Relaxed structures from a DFT study of a Ga vacancy near the interface of Al2O3 on GaN(0001)

They can include metastable forms and reference structures, such as a clean host or a free molecule. Learned potentials proposed many of the starting structures, and made any amorphous part.

A periodic cell (Al52Ga74H4N75O79, charge +2, net moment 1 μB), relaxed in r2SCAN:
284
Lattice="11.4785 0 0 -0.4415 11.47 0 -0.3313 -0.3754 23.6772" pbc="T T T"
N 8.739 2.476 0.122
N 2.521 4.047 0.092
N 7.868 5.526 0.081
N 0.805 10.122 0.051
N 6.542 0.188 0.243
N 0.339 1.715 0.198
N 10.953 4.817 0.152
N 4.74 6.296 0.206
N 6.978 8.573 0.188
N 3.903 9.383 0.219
N 1.671 7.102 0.303
N 10.064 7.857 0.336
N 9.164 10.902 0.315
Ga 5.167 1.51 0.663
Ga 2.163 2.23 0.688
Ga 7.356 3.761 0.677
Ga 2.549 10.662 0.744
Ga 10.472 3.033 0.763
Ga 4.312 4.491 0.758
Ga 1.221 5.277 0.819
Ga 9.58 6.033 0.831
Ga 6.553 6.77 0.792
Ga 3.47 7.597 0.848
Ga 5.675 9.845 0.834
Ga 10.98 11.365 0.799
Ga 8.303 0.75 0.851
Ga 0.35 8.422 0.861
Ga 8.698 9.097 0.916
N 5.205 1.471 2.664
N 2.115 2.252 2.669
N 10.497 2.998 2.721
N 7.406 3.756 2.691
N 4.305 4.52 2.731
N 2.553 10.671 2.726
N 8.297 0.7 2.786
N 1.213 5.327 2.796
N 9.628 6.066 2.817
N 6.517 6.809 2.765
N 3.39 7.585 2.82
N 0.374 8.447 2.836
N 5.658 9.863 2.783
N 10.969 11.414 2.756
N 8.762 9.085 2.875
Ga 3.45 0.995 3.321
Ga 0.361 1.745 3.341
Ga 5.646 3.244 3.329
Ga 6.513 0.203 3.361
Ga 8.725 2.498 3.365
Ga 2.548 4.02 3.356
Ga 10.931 4.755 3.396
Ga 7.836 5.524 3.366
Ga 4.743 6.299 3.372
Ga 1.607 7.115 3.421
Ga 10.136 7.834 3.419
Ga 6.97 8.58 3.419
Ga 3.87 9.388 3.364
Ga 9.196 10.905 3.389
Ga 0.83 10.226 3.501
N 6.53 0.175 5.314
N 3.432 0.982 5.283
N 0.364 1.71 5.3
N 8.729 2.454 5.326
N 5.635 3.247 5.296
N 2.523 4.037 5.321
N 7.841 5.539 5.326
N 4.681 6.338 5.334
N 3.812 9.382 5.318
N 9.261 10.861 5.34
N 10.915 4.698 5.351
N 7.027 8.585 5.369
N 1.331 7.16 5.529
N 10.396 7.754 5.529
Ga 5.198 1.454 5.943
Ga 4.305 4.517 5.937
Ga 2.454 10.678 5.879
Ga -0.421 11.368 5.908
Ga 8.306 0.664 5.959
Ga 2.11 2.228 5.963
Ga 10.489 2.91 5.99
Ga 7.398 3.727 5.959
Ga 1.155 5.187 6.036
Ga 9.601 5.924 6.012
Ga 6.504 6.807 5.965
Ga 3.37 7.634 5.993
Ga 8.809 9.117 6.018
Ga 5.635 9.876 5.956
N 0.225 7.879 6.141
N 0.285 8.114 7.56
N 2.502 10.591 7.837
N 8.291 0.631 7.902
N 5.165 1.421 7.883
N 2.089 2.172 7.916
N 10.506 2.899 7.941
N 7.4 3.703 7.903
N 4.301 4.49 7.872
N 9.577 5.945 7.93
N 6.522 6.791 7.899
N 3.4 7.552 7.903
N 8.758 9.057 7.928
N 5.615 9.857 7.891
N -0.509 11.321 7.87
N 1.189 5.191 7.97
Ga 5.619 3.203 8.511
Ga 4.756 6.272 8.499
Ga 1.68 6.97 8.532
Ga 10.002 7.713 8.545
Ga 6.951 8.593 8.522
Ga 3.848 9.351 8.521
Ga 0.789 10.074 8.524
Ga 6.504 0.179 8.554
Ga 3.413 0.904 8.557
Ga 0.349 1.63 8.615
Ga 8.721 2.413 8.553
Ga 2.575 3.933 8.559
Ga 10.879 4.682 8.616
Ga 7.799 5.485 8.579
Ga 9.195 10.857 8.563
N 5.617 3.226 10.43
N 4.763 6.297 10.409
N 6.974 8.646 10.44
N 3.839 9.355 10.445
N 6.478 0.229 10.491
N 3.385 0.888 10.504
N 8.731 2.418 10.482
N 2.593 3.946 10.501
N 7.794 5.508 10.526
N 1.671 7.004 10.491
N 10.071 7.722 10.477
N 0.781 9.952 10.474
N 9.214 10.858 10.493
N 0.338 1.591 10.598
N 10.862 4.704 10.565
Ga 1.213 5.185 11.001
Ga 7.38 3.686 11.056
Ga 4.369 4.532 11.082
Ga 6.491 6.849 11.084
Ga 3.472 7.571 11.068
Ga 8.764 9.084 11.069
Ga 5.616 9.908 11.067
Ga 8.271 0.634 11.181
Ga 5.13 1.491 11.166
Ga 2.114 2.176 11.191
Ga 10.467 2.882 11.158
Ga 0.323 8.197 11.235
Ga 2.521 10.576 11.178
Ga 9.522 5.989 11.278
Ga -0.517 11.227 11.266
H 8.319 0.532 12.71
O 1.117 5.02 12.825
O 6.563 7.394 12.831
O 4.755 1.92 12.939
O 7.312 3.329 12.868
O 4.785 4.771 12.91
O 3.863 7.509 12.865
O 9.081 8.928 12.884
O 5.29 10.019 12.865
O 1.83 2.43 13.014
O -0.237 10.664 13.044
O 2.527 10.808 13.042
O 10.401 2.99 13.078
O 9.028 6.123 13.119
O 0.228 7.82 13.116
Al 8.126 7.666 13.66
Al 5.604 3.287 13.75
Al 0.523 3.578 13.789
Al 5.273 8.417 13.808
Al 8.728 2.902 13.896
Al 4.043 6.074 13.902
Al 0.856 6.369 13.935
Al 4.121 10.948 13.952
Al 10.563 9.173 14.063
Al 1.125 11.093 14.285
Al 2.872 2.36 14.477
O 8.673 1.326 14.739
O 2.446 6.186 14.747
O -0.268 5.224 14.824
O 6.963 8.64 14.837
Al 9.354 5.741 14.909
O 5.572 0.479 15.007
O 4.132 3.566 14.979
O 4.234 9.452 14.968
O 3.105 0.687 15.148
O 5.076 6.885 15.052
O 9.655 7.628 15.079
O 0.444 0.745 15.18
O 6.673 2.979 15.218
O 8.982 4.029 15.177
O 0.701 9.569 15.2
O 9.443 10.249 15.183
O 1.394 3.108 15.329
Al 10.163 0.503 15.371
Al 7.053 1.178 15.595
O 7.534 5.96 15.633
Al 7.964 9.653 15.928
Al 6.503 7.336 16.118
Al 7.465 4.237 16.278
Al 4.54 0.846 16.501
Al 2.45 6.512 16.49
Al 0.649 1.996 16.631
Al -0.132 5.116 16.637
O 7.284 11.108 16.568
Al 4.334 3.962 16.707
Al 4.085 9.185 16.662
O 10.345 1.497 16.816
O 0.751 6.591 16.832
O 2.621 8.227 16.843
Al 0.971 9.036 16.87
O 9.743 5.842 16.953
Al 9.616 7.625 17.018
O 7.97 8.283 17.066
O 6.172 1.455 17.21
O 3.821 2.362 17.267
O 5.915 4.537 17.343
O 5.341 8.078 17.349
O 3.213 5.211 17.403
O 10.752 8.924 17.425
O 0.063 3.607 17.503
O 3.997 10.773 17.473
O 8.507 3.84 17.769
Al 9.548 2.467 18.026
Al 7.157 0.373 18.087
O 1.535 1.408 18.116
O 1.548 9.844 18.459
Al 9.06 5.378 18.698
O 8.506 1.194 18.765
Al 3.282 2.323 18.95
O 9.693 7.233 19.001
Al 5.079 7.698 19.064
Al 10.276 9.332 19.105
Al 1.541 -0.022 19.19
Al 5.887 4.654 19.166
O 5.917 10.812 19.271
O -0.625 11.046 19.299
Al 0.313 3.499 19.384
O 2.142 3.689 19.38
Al 2.929 5.339 19.376
O 4.649 6.029 19.41
O 1.66 6.656 19.448
O 3.751 8.829 19.446
O 8.691 10.135 19.393
Al 4.104 10.668 19.373
O 10.569 2.224 19.491
O 10.702 4.98 19.463
O 3.4 0.615 19.615
Al 9.874 0.524 19.696
O 4.807 3.294 19.667
O 7.525 5.22 19.709
Al 1.943 8.459 19.653
Al -0.207 6.689 19.832
Al 7.118 9.703 19.891
O 6.496 8.111 19.962
O 0.104 8.526 20.091
O 1.583 -0.271 21.139
O 0.529 3.644 21.329
O 3.044 5.171 21.316
O 3.981 10.638 21.349
O 9.333 0.651 21.433
O 6.727 2.108 21.36
Al 5.234 2.969 21.54
O 2.036 8.653 21.486
O 3.409 2.312 21.575
O 8.958 3.881 21.604
O 5.802 4.798 21.572
Al 7.598 5.152 21.643
O 10.787 6.341 21.582
Al 3.167 0.479 21.667
O 7.245 9.774 21.666
O 8.029 6.936 21.757
O 4.836 7.663 21.783
O 10.036 9.279 21.786
Al 0.476 9.606 21.762
Al 8.344 2.152 21.904
Al 2.234 3.671 21.86
Al 10.606 4.543 21.929
Al 6.636 8.085 21.907
Al 4.474 5.92 22.01
Al 3.661 9.018 22.023
Al 9.636 7.546 22.173
Al 8.771 10.494 22.16
H 6.247 -0.225 22.899
H -0.018 1.313 22.853
H 1.33 6.763 22.959
N 3.095 0.541 23.661
N 5.263 2.894 23.67

A periodic cell (Al52Ga74H4N75O79, charge +1), relaxed in r2SCAN:
284
Lattice="11.4785 0 0 -0.4415 11.47 0 -0.3313 -0.3754 23.6772" pbc="T T T"
N 8.716 2.47 0.117
N 2.489 4.032 0.111
N 7.829 5.513 0.06
N 0.763 10.088 0.066
N 6.509 0.184 0.235
N 0.31 1.705 0.199
N 10.93 4.81 0.159
N 4.698 6.287 0.204
N 6.932 8.565 0.164
N 3.869 9.367 0.214
N 1.632 7.093 0.318
N 10.012 7.845 0.311
N 9.128 10.897 0.295
Ga 5.13 1.498 0.675
Ga 2.131 2.211 0.713
Ga 7.324 3.748 0.673
Ga 8.273 0.743 0.848
Ga 10.448 3.024 0.776
Ga 4.282 4.481 0.77
Ga 1.195 5.273 0.848
Ga 9.539 6.025 0.821
Ga 6.516 6.763 0.781
Ga 5.637 9.841 0.829
Ga 2.513 10.641 0.759
Ga 10.941 11.354 0.803
Ga 3.429 7.59 0.867
Ga 0.281 8.38 0.897
Ga 8.652 9.092 0.892
N 5.16 1.455 2.667
N 2.086 2.231 2.689
N 10.479 2.995 2.731
N 7.365 3.733 2.677
N 4.274 4.505 2.737
N 6.474 6.798 2.744
N 2.508 10.637 2.719
N 10.927 11.397 2.741
N 8.264 0.703 2.778
N 1.197 5.323 2.819
N 9.565 6.032 2.782
N 3.349 7.581 2.837
N 8.675 9.101 2.822
N 5.609 9.87 2.768
N 0.246 8.355 2.865
Ga 3.407 0.953 3.346
Ga 5.612 3.224 3.336
Ga 6.484 0.2 3.362
Ga 0.329 1.714 3.365
Ga 8.703 2.495 3.364
Ga 2.517 4.003 3.377
Ga 10.905 4.768 3.393
Ga 7.785 5.5 3.352
Ga 4.707 6.288 3.375
Ga 6.904 8.579 3.399
Ga 3.835 9.385 3.388
Ga 9.16 10.898 3.384
Ga 1.566 7.122 3.486
Ga 9.954 7.807 3.505
Ga 0.762 10.141 3.454
N 6.523 0.191 5.314
N 3.44 0.976 5.306
N 0.327 1.727 5.325
N 8.736 2.463 5.323
N 5.635 3.242 5.301
N 2.512 4.032 5.343
N 7.81 5.513 5.303
N 4.702 6.306 5.332
N 6.945 8.58 5.341
N 3.873 9.372 5.341
N 0.834 10.215 5.338
N 9.196 10.834 5.332
N 10.912 4.816 5.351
N 1.515 7.226 5.642
Ga 8.302 0.658 5.949
Ga 5.197 1.461 5.95
Ga 4.306 4.503 5.944
Ga 9.567 6.136 5.882
Ga 6.504 6.794 5.941
Ga 8.783 9 5.878
Ga 2.094 2.204 5.972
Ga 10.488 2.984 5.977
Ga 7.405 3.731 5.951
Ga 3.47 7.624 6.032
Ga 5.65 9.886 5.96
Ga 2.549 10.652 5.962
Ga -0.515 11.368 5.967
Ga 1.175 5.224 6.063
N 0.517 8.013 6.251
N 0.544 8.137 7.623
N 9.65 6.025 7.85
N 8.834 9.058 7.845
N -0.043 -0.121 7.929
N 8.328 0.652 7.899
N 5.207 1.439 7.898
N 2.121 2.176 7.933
N 10.541 2.943 7.936
N 7.446 3.729 7.899
N 4.341 4.496 7.884
N 6.585 6.799 7.882
N 3.525 7.564 7.949
N 5.682 9.875 7.904
N 2.588 10.608 7.916
N 1.252 5.213 7.996
Ga 8.763 2.434 8.539
Ga 5.669 3.22 8.51
Ga 7.883 5.517 8.535
Ga 4.841 6.267 8.513
Ga 10.093 7.764 8.511
Ga 7.026 8.6 8.487
Ga 0.853 10.116 8.548
Ga 9.225 10.858 8.54
Ga 6.55 0.196 8.555
Ga 3.459 0.924 8.585
Ga 0.373 1.658 8.624
Ga 2.616 3.932 8.567
Ga 10.919 4.734 8.579
Ga 1.816 6.973 8.584
Ga 3.927 9.364 8.563
N 5.666 3.242 10.431
N 4.826 6.299 10.425
N 7.039 8.651 10.418
N 6.528 0.237 10.499
N 3.43 0.909 10.534
N 8.771 2.435 10.472
N 2.636 3.954 10.517
N 10.904 4.73 10.543
N 7.861 5.523 10.496
N 1.742 7.009 10.537
N 10.14 7.744 10.458
N 3.901 9.364 10.488
N 0.836 9.976 10.502
N 9.252 10.864 10.482
N 0.377 1.617 10.616
Ga 7.428 3.708 11.046
Ga 1.255 5.192 11.003
Ga 10.502 2.909 11.144
Ga 4.413 4.538 11.085
Ga 6.558 6.857 11.065
Ga 3.54 7.575 11.088
Ga 8.822 9.092 11.054
Ga 5.685 9.911 11.066
Ga 8.322 0.649 11.168
Ga 5.185 1.505 11.167
Ga 2.154 2.191 11.217
Ga 0.385 8.216 11.238
Ga 2.575 10.593 11.194
Ga 9.575 6.011 11.26
Ga -0.479 11.245 11.261
H 8.39 0.569 12.698
O 1.119 5.024 12.829
O 6.611 7.391 12.818
O 4.821 1.92 12.933
O 7.338 3.36 12.865
O 4.796 4.771 12.922
O 3.901 7.504 12.887
O 9.12 8.938 12.876
O 5.363 9.999 12.873
O 1.849 2.447 13.046
O -0.206 10.686 13.048
O 10.411 3 13.072
O 9.064 6.129 13.108
O 0.255 7.839 13.129
O 2.574 10.823 13.071
Al 5.618 3.296 13.745
Al 8.168 7.675 13.652
Al 0.519 3.59 13.793
Al 5.318 8.386 13.807
Al 8.741 2.901 13.884
Al 4.05 6.065 13.919
Al 0.859 6.372 13.935
Al 4.184 10.901 13.931
Al 10.593 9.197 14.053
Al 1.149 11.133 14.296
Al 2.843 2.393 14.537
O 8.66 1.328 14.739
O -0.271 5.227 14.82
O 2.448 6.192 14.754
O 6.986 8.626 14.835
Al 9.356 5.734 14.904
O 5.545 0.474 15.011
O 4.127 3.581 14.991
O 4.268 9.427 14.965
O 5.103 6.866 15.054
O 9.661 7.624 15.079
O 3.053 0.729 15.203
O 0.423 0.774 15.161
O 6.666 2.978 15.22
O 8.989 4.018 15.178
O 0.712 9.611 15.213
O 9.447 10.246 15.18
Al 10.15 0.502 15.362
O 1.363 3.139 15.361
Al 7.034 1.176 15.591
O 7.541 5.946 15.637
Al 7.971 9.648 15.93
Al 6.517 7.326 16.123
Al 7.467 4.228 16.282
Al 4.508 0.841 16.5
Al 2.432 6.501 16.503
Al 0.624 1.977 16.636
Al -0.149 5.078 16.633
O 7.269 11.099 16.559
Al 4.339 3.962 16.721
Al 4.079 9.169 16.657
O 10.328 1.45 16.832
O 2.598 8.226 16.834
O 0.746 6.53 16.866
Al 0.975 9.086 16.881
O 9.737 5.83 16.951
Al 9.625 7.612 17.014
O 7.976 8.275 17.067
O 6.152 1.443 17.205
O 3.81 2.365 17.275
O 5.335 8.064 17.347
O 5.918 4.53 17.357
O 3.217 5.21 17.407
O 10.759 8.914 17.425
O -0.007 3.566 17.51
O 3.975 10.76 17.464
O 8.502 3.829 17.77
Al 9.558 2.465 18.023
Al 7.145 0.368 18.081
O 1.514 1.393 18.114
O 1.542 9.852 18.471
Al 9.047 5.369 18.697
O 8.491 1.196 18.757
Al 3.264 2.32 18.956
O 9.683 7.229 18.995
Al 5.057 7.686 19.061
Al 10.257 9.316 19.108
Al 1.519 -0.024 19.207
Al 5.872 4.646 19.185
O 5.896 10.806 19.26
O -0.645 11.033 19.303
Al 0.291 3.49 19.398
O 2.112 3.685 19.355
Al 2.913 5.325 19.381
O 4.63 6.019 19.413
O 3.731 8.819 19.432
O 8.666 10.126 19.367
Al 4.079 10.659 19.37
O 10.557 2.207 19.505
O 10.69 4.974 19.454
O 1.653 6.649 19.457
O 3.379 0.609 19.615
Al 9.851 0.513 19.689
O 4.779 3.288 19.671
O 7.514 5.209 19.709
Al 1.925 8.452 19.66
Al -0.216 6.678 19.829
Al 7.097 9.693 19.878
O 6.475 8.102 19.95
O 0.091 8.514 20.085
O 1.558 -0.283 21.147
O 0.511 3.642 21.331
O 3.021 5.148 21.316
O 3.954 10.625 21.345
O 9.302 0.641 21.421
O 6.707 2.114 21.355
O 2.013 8.647 21.486
O 3.375 2.301 21.572
Al 5.207 2.961 21.553
O 8.944 3.875 21.602
O 5.774 4.793 21.558
O 10.764 6.332 21.574
O 7.221 9.765 21.649
Al 3.14 0.467 21.683
Al 7.575 5.142 21.652
O 8 6.929 21.74
O 4.804 7.651 21.764
O 10.008 9.271 21.761
Al 0.451 9.592 21.78
Al 8.325 2.148 21.904
Al 2.207 3.66 21.89
Al 10.588 4.537 21.945
Al 6.605 8.076 21.896
Al 4.444 5.911 22.013
Al 3.635 9.007 22.031
Al 9.607 7.537 22.158
Al 8.744 10.487 22.15
H 6.212 -0.223 22.891
H -0.04 1.311 22.855
H 1.288 6.759 22.974
N 3.06 0.524 23.664
N 5.227 2.882 23.663

A periodic cell (Al52Ga74H4N75O79, charge -3), relaxed in r2SCAN:
284
Lattice="11.4785 0 0 -0.4415 11.47 0 -0.3313 -0.3754 23.6772" pbc="T T T"
N 7.87 5.502 0.004
N 8.754 2.464 0.104
N 2.543 4.004 0.071
N 10.974 4.782 0.101
N 4.761 6.261 0.144
N 6.977 8.552 0.13
N 0.795 10.066 0.071
N 6.558 0.176 0.225
N 0.352 1.699 0.17
N 3.926 9.37 0.173
N 1.67 7.086 0.308
N 10.065 7.834 0.316
N 9.167 10.896 0.269
Ga 5.18 1.485 0.673
Ga 2.167 2.194 0.701
Ga 7.376 3.754 0.687
Ga 2.559 10.626 0.731
Ga 10.488 3.023 0.78
Ga 4.327 4.474 0.75
Ga 1.228 5.244 0.791
Ga 6.579 6.757 0.77
Ga 3.497 7.576 0.801
Ga 5.699 9.824 0.837
Ga 10.967 11.348 0.782
Ga 8.324 0.735 0.865
Ga 9.588 6.008 0.863
Ga 0.293 8.346 1.027
Ga 8.707 9.071 0.966
N 5.207 1.462 2.652
N 2.131 2.208 2.663
N 10.531 2.959 2.716
N 7.378 3.741 2.666
N 4.321 4.496 2.705
N 1.256 5.243 2.718
N 9.598 5.878 2.708
N 6.555 6.797 2.716
N 3.526 7.561 2.724
N 2.605 10.682 2.674
N 10.961 11.409 2.71
N 8.295 0.749 2.779
N 8.64 9.206 2.796
N 5.635 9.873 2.76
N 0.532 8.387 2.927
Ga 3.468 0.967 3.333
Ga 5.657 3.227 3.329
Ga 7.899 5.537 3.343
Ga 1.777 7.004 3.315
Ga 3.88 9.369 3.347
Ga 0.854 10.214 3.324
Ga 6.534 0.19 3.352
Ga 0.36 1.709 3.351
Ga 8.739 2.529 3.355
Ga 2.562 3.978 3.352
Ga 10.931 4.788 3.361
Ga 4.819 6.276 3.35
Ga 7.008 8.587 3.392
Ga 9.177 10.873 3.375
Ga 0.202 8.292 5.12
N 6.513 0.195 5.312
N 3.424 0.947 5.294
N 0.35 1.705 5.312
N 8.737 2.495 5.323
N 5.636 3.232 5.294
N 2.542 3.989 5.313
N 10.946 4.747 5.324
N 7.828 5.523 5.306
N 4.757 6.299 5.307
N 1.679 7.024 5.277
N 6.937 8.6 5.345
N 3.854 9.367 5.301
N 0.778 10.151 5.282
N 9.175 10.916 5.333
N 10.058 7.823 5.781
Ga 8.288 0.703 5.946
Ga 5.183 1.456 5.941
Ga 7.402 3.758 5.944
Ga 4.311 4.514 5.919
Ga 9.604 6.024 5.923
Ga 6.534 6.81 5.942
Ga 3.411 7.582 5.918
Ga 8.727 9.118 5.93
Ga 5.622 9.878 5.943
Ga 2.525 10.624 5.94
Ga 11.377 -0.083 5.96
Ga 2.101 2.209 5.963
Ga 10.51 2.978 5.966
Ga 1.208 5.277 5.955
N -0.097 -0.06 7.919
N 8.277 0.699 7.912
N 5.167 1.468 7.894
N 2.091 2.211 7.933
N 10.511 2.963 7.94
N 7.393 3.748 7.902
N 4.303 4.525 7.873
N 1.211 5.253 7.932
N 9.575 5.961 7.908
N 6.537 6.826 7.898
N 3.441 7.586 7.871
N 8.691 9.162 7.917
N 5.602 9.901 7.902
N 2.542 10.66 7.889
Ga 10.027 7.803 8.305
N 0.363 8.333 8.41
Ga 6.502 0.216 8.542
Ga 8.726 2.474 8.531
Ga 5.625 3.248 8.501
Ga 2.56 3.99 8.539
Ga 4.77 6.316 8.482
Ga 1.709 7.032 8.514
Ga 6.955 8.638 8.511
Ga 3.84 9.377 8.527
Ga 0.795 10.161 8.547
Ga 3.42 0.949 8.575
Ga 0.337 1.688 8.618
Ga 10.895 4.765 8.575
Ga 7.834 5.534 8.562
Ga 9.178 10.9 8.567
N 5.621 3.271 10.433
N 4.775 6.338 10.414
N 6.959 8.681 10.45
N 6.475 0.262 10.5
N 3.398 0.953 10.539
N 8.727 2.471 10.479
N 2.589 3.989 10.51
N 7.797 5.537 10.529
N 9.963 7.74 10.456
N 3.83 9.391 10.481
N 0.814 10.153 10.538
N 9.209 10.907 10.526
N 0.334 1.669 10.626
N 10.874 4.762 10.56
N 1.74 6.998 10.55
Ga 0.305 8.286 10.582
Ga 1.214 5.237 11.027
Ga 5.616 9.932 11.046
Ga 10.464 2.956 11.132
Ga 7.381 3.736 11.053
Ga 4.364 4.576 11.064
Ga 6.509 6.882 11.066
Ga 3.474 7.599 11.098
Ga 8.768 9.108 11.059
Ga 8.273 0.681 11.162
Ga 5.141 1.54 11.164
Ga 2.112 2.233 11.206
Ga 2.526 10.641 11.213
Ga -0.078 -0.169 11.295
Ga 9.53 6.054 11.257
H 8.287 0.647 12.698
O 6.598 7.38 12.841
O 4.806 1.946 12.946
O 7.304 3.383 12.886
O 4.745 4.778 12.923
O 1.088 5.036 12.858
O 3.89 7.508 12.898
O 9.066 8.983 12.908
O 5.349 9.982 12.874
O 1.827 2.473 13.061
O 10.377 3.007 13.082
O 9.012 6.111 13.135
O -0.242 10.758 13.095
O 2.574 10.883 13.107
O 0.183 7.864 13.377
Al 5.595 3.319 13.746
Al 8.168 7.678 13.659
Al 0.481 3.608 13.802
Al 5.311 8.361 13.802
Al 8.716 2.896 13.877
Al 4.004 6.068 13.928
Al 4.183 10.859 13.923
Al 0.807 6.391 13.964
Al 10.612 9.214 13.977
Al 1.136 11.209 14.305
Al 2.814 2.449 14.553
O 8.63 1.321 14.745
O -0.326 5.206 14.835
O 2.416 6.177 14.782
Al 9.299 5.718 14.914
O 6.953 8.611 14.863
O 5.497 0.455 15.014
O 4.111 3.612 15.02
O 4.248 9.398 14.969
O 0.374 0.862 15.113
O 5.078 6.846 15.063
O 9.522 7.578 15.131
O 6.621 2.959 15.242
O 8.95 3.993 15.197
O 9.461 10.222 15.203
Al 10.127 0.485 15.343
O 2.995 0.812 15.263
O 0.771 9.768 15.295
O 1.336 3.188 15.389
Al 6.997 1.155 15.582
O 7.485 5.898 15.702
Al 7.978 9.614 15.933
Al 6.491 7.307 16.131
Al 7.443 4.188 16.32
Al 4.462 0.838 16.504
Al 2.392 6.466 16.526
O 7.251 11.073 16.534
Al 0.599 1.947 16.623
Al -0.193 5.007 16.624
Al 4.042 9.133 16.654
Al 4.347 3.957 16.752
O 10.303 1.368 16.85
O 2.547 8.199 16.852
Al 0.982 9.17 16.904
O 9.711 5.798 16.976
O 0.742 6.389 16.963
Al 9.597 7.587 17.022
O 7.95 8.272 17.109
O 6.132 1.405 17.206
O 3.814 2.368 17.321
O 5.303 8.038 17.349
O 5.92 4.488 17.414
O 3.246 5.217 17.43
O 10.779 8.868 17.428
O 3.949 10.735 17.446
O -0.088 3.493 17.511
O 8.499 3.784 17.789
Al 9.58 2.435 18.023
Al 7.152 0.34 18.063
O 1.463 1.349 18.088
O 1.562 9.862 18.5
Al 9.063 5.338 18.7
O 8.487 1.169 18.754
Al 3.353 2.333 19.029
O 9.698 7.217 19
Al 5.066 7.668 19.07
Al 10.263 9.267 19.121
Al 1.515 -0.021 19.216
Al 5.904 4.638 19.246
O 5.896 10.768 19.228
O 2.132 3.663 19.318
O 8.672 10.102 19.321
Al 4.075 10.64 19.347
O -0.64 10.989 19.322
Al 0.306 3.445 19.391
O 10.716 4.946 19.439
Al 2.925 5.313 19.373
O 4.647 6.003 19.429
O 3.738 8.801 19.416
O 10.564 2.166 19.516
O 1.685 6.634 19.477
O 3.386 0.599 19.586
Al 9.85 0.473 19.676
O 4.83 3.259 19.695
O 7.552 5.212 19.709
Al 1.935 8.439 19.663
Al -0.193 6.653 19.811
O 6.504 8.074 19.924
Al 7.111 9.667 19.851
O 0.118 8.48 20.072
O 1.576 -0.286 21.147
O 6.744 2.077 21.335
O 0.547 3.617 21.296
O 3.057 5.114 21.288
O 3.974 10.617 21.303
O 9.312 0.611 21.4
O 3.394 2.278 21.516
O 5.821 4.773 21.497
O 10.791 6.309 21.55
O 2.041 8.654 21.476
Al 5.261 2.935 21.587
O 8.975 3.849 21.562
O 7.242 9.755 21.613
Al 3.162 0.45 21.684
Al 7.625 5.139 21.679
O 8.05 6.931 21.716
O 4.833 7.639 21.717
O 10.033 9.257 21.727
Al 0.474 9.583 21.81
Al 8.358 2.128 21.905
Al 2.238 3.638 21.878
Al 10.616 4.513 21.925
Al 6.649 8.064 21.9
Al 4.487 5.892 21.971
Al 3.674 9.001 22.011
Al 9.655 7.521 22.184
Al 8.762 10.465 22.15
H -0.001 1.314 22.826
H 6.27 -0.231 22.883
H 1.271 6.791 22.97
N 3.108 0.516 23.634
N 5.27 2.869 23.629
